Relaxed structures: Fm-3m HoAs(100) on I4/mmm Ba2ZnN2(001)

1 cell of HoAs(100) on 1 of Ba2ZnN2(001), with [01-1] along [010]; the film is strained by +1.7% and +1.7% in the plane and −0.3% along its normal. The learned potential PET-MAD placed the film on the substrate, for up to three pairs of terminations. DFT then relaxed up to 6 Å on each side of the interface, with the rest of the substrate held and the rest of the film rigid, and the same atoms of each slab alone.

The interface (4 As, 8 Ba, 4 Ho, 8 N and 4 Zn atoms), relaxed in r2SCAN+rVV10:
28
Lattice="4.1458 0 0 0 4.1458 0 0 0 48" pbc="T T F"
Ba 0.011 4.144 6.634
N 2.083 2.071 7.021
Zn 2.076 2.073 8.827
N 2.069 2.079 10.644
Ba 4.143 4.145 10.785
Ba 2.073 2.073 13.219
N 0 0 13.4
Zn 0 0 15.225
N 0 0 17.049
Ba 2.073 2.073 17.231
Ba 0 0 19.676
N 2.073 2.073 19.858
Zn 2.073 2.073 21.682
N 2.073 2.073 23.506
Ba 0 0 23.688
Ba 2.072 2.076 26.109
N 4.144 0.003 26.398
Zn 4.141 0.013 28.211
Ba 2.067 2.089 29.785
N 4.138 0.021 30.054
Ho 4.139 0.021 32.374
As 2.066 2.094 32.696
As 4.139 0.023 35.457
Ho 2.066 2.096 35.49
As 2.064 2.096 38.329
Ho 4.14 0.024 38.358
Ho 2.064 2.099 41.146
As 4.139 0.025 41.284

The strained slab of Fm-3m HoAs(100) alone (4 As and 4 Ho atoms), relaxed in r2SCAN+rVV10:
8
Lattice="4.1458 0 0 0 4.1458 0 0 0 22.4" pbc="T T F"
As 2.065 2.104 6.85
Ho 4.137 0.032 7.011
As 4.138 0.03 9.8
Ho 2.065 2.103 9.755
As 2.064 2.1 12.633
Ho 4.141 0.028 12.662
Ho 2.064 2.103 15.45
As 4.139 0.029 15.588
